Relaxed structures from a DFT study of perovskite LaScO3; (111) film at 0% biaxial strain

They can include metastable forms, forms that only their symmetry keeps from distorting, and reference structures, such as a clean host or a free molecule. Many lattices were held, and may come from another functional. Learned potentials proposed many of the starting structures, and made any amorphous part.

A crystal, started in the perovskite structure (LaScO3), loosely relaxed in PBEsol while clamped as a (111) film:
{"group": "P2_1/c", "cell": {"a": 5.662, "b": 5.695, "c": 9.849, "beta": 124.99}, "sites": [["La", "4e", 0.2391, 0.0424, 0.7499], ["O", "4e", 0.1517, 0.204, 0.4466], ["O", "4e", 0.2415, 0.7042, 0.4466], ["O", "4e", 0.3495, 0.032, 0.2499], ["Sc", "2a", 0, 0, 0], ["Sc", "2d", 0.5, 0, 0.5]]}

A crystal, started in the perovskite structure (LaScO3), relaxed in PBEsol while clamped as a (111) film:
{"group": "P2_1/c", "cell": {"a": 8.018, "b": 5.695, "c": 5.743, "beta": 90.03}, "sites": [["La", "4e", 0.25, 0.5107, 0.5436], ["O", "4e", 0.0537, 0.7057, 0.2955], ["O", "4e", 0.25, 0.1013, 0.4664], ["O", "4e", 0.4463, 0.7056, 0.2955], ["Sc", "2c", 0, 0, 0.5], ["Sc", "2d", 0.5, 0, 0.5]]}

A crystal, started in the perovskite structure (LaScO3), relaxed in r2SCAN+rVV10 while clamped as a (111) film:
{"group": "P2_1/c", "cell": {"a": 8.052, "b": 5.715, "c": 5.756, "beta": 90.02}, "sites": [["La", "4e", 0.25, 0.5095, 0.5413], ["O", "4e", 0.0519, 0.7056, 0.2952], ["O", "4e", 0.25, 0.0983, 0.469], ["O", "4e", 0.4481, 0.7056, 0.2952], ["Sc", "2c", 0, 0, 0.5], ["Sc", "2d", 0.5, 0, 0.5]]}

A crystal, started in the perovskite structure (LaScO3), relaxed in LDA while clamped as a (111) film:
{"group": "P2_1/c", "cell": {"a": 7.948, "b": 5.647, "c": 5.692, "beta": 90.05}, "sites": [["La", "4e", 0.25, 0.5104, 0.5436], ["O", "4e", 0.053, 0.7063, 0.2948], ["O", "4e", 0.25, 0.0998, 0.4678], ["O", "4e", 0.447, 0.7061, 0.2949], ["Sc", "2c", 0, 0, 0.5], ["Sc", "2d", 0.5, 0, 0.5]]}
